Relaxed point defects in Zr3Si2 (P4/mbm)

Each is one defect in a periodic cell, named by the atoms that it adds and removes. Nearby atoms may have rearranged, and its site needn't be the most stable one. Unless it was free, the lattice is the bulk crystal's, which may come from another functional.

One interstitial N atom (NSi24Zr36), relaxed in r2SCAN with the lattice free:
61
Lattice="-7.0866 -7.0866 0 -7.0866 7.0866 0 0 0 -11.2199" pbc="T T T"
Zr -7.089 -7.07 -11.179
Si -6.217 -4.38 -11.201
Zr -10.632 -3.527 -11.203
Zr -3.545 -3.527 -11.203
Si -11.485 -0.856 -11.201
Si -2.693 0.888 -11.201
Si -7.961 4.412 -11.201
Zr -8.323 -4.721 -9.348
Zr -5.924 -2.172 -9.348
Zr -2.352 -1.218 -9.348
Zr -9.277 -1.148 -9.348
N -7.089 0.016 -9.348
Zr -4.9 1.181 -9.348
Zr -11.826 1.25 -9.348
Zr -8.253 2.205 -9.348
Zr -5.855 4.753 -9.348
Zr -7.089 -7.07 -7.517
Si -6.217 -4.38 -7.495
Zr -10.632 -3.527 -7.493
Zr -3.545 -3.527 -7.493
Si -11.485 -0.856 -7.495
Si -2.693 0.888 -7.495
Si -7.961 4.412 -7.495
Si -7.977 -2.685 -7.417
Si -4.388 -0.872 -7.417
Si -9.79 0.904 -7.417
Si -6.201 2.718 -7.417
Zr -7.089 0.016 -7.267
Zr -8.321 -4.776 -5.613
Zr -5.851 -2.322 -5.585
Zr -9.427 -1.221 -5.585
Zr -2.296 -1.215 -5.613
Zr -11.881 1.248 -5.613
Zr -4.75 1.254 -5.585
Zr -8.326 2.355 -5.585
Zr -5.857 4.809 -5.613
Zr -7.089 -7.07 -3.738
Si -6.229 -4.406 -3.738
Zr -10.632 -3.527 -3.738
Zr -3.545 -3.527 -3.738
Si -7.958 -2.675 -3.738
Si -4.397 -0.853 -3.738
Si -11.511 -0.843 -3.738
Zr -7.089 0.016 -3.738
Si -9.78 0.885 -3.738
Si -2.666 0.876 -3.738
Si -6.22 2.708 -3.738
Si -7.949 4.439 -3.738
Zr -8.321 -4.776 -1.863
Zr -5.851 -2.322 -1.891
Zr -9.427 -1.221 -1.891
Zr -2.296 -1.215 -1.863
Zr -11.881 1.248 -1.863
Zr -4.75 1.254 -1.891
Zr -8.326 2.355 -1.891
Zr -5.857 4.809 -1.863
Zr -7.089 0.016 -0.21
Si -7.977 -2.685 -0.059
Si -4.388 -0.872 -0.059
Si -9.79 0.904 -0.059
Si -6.201 2.717 -0.059
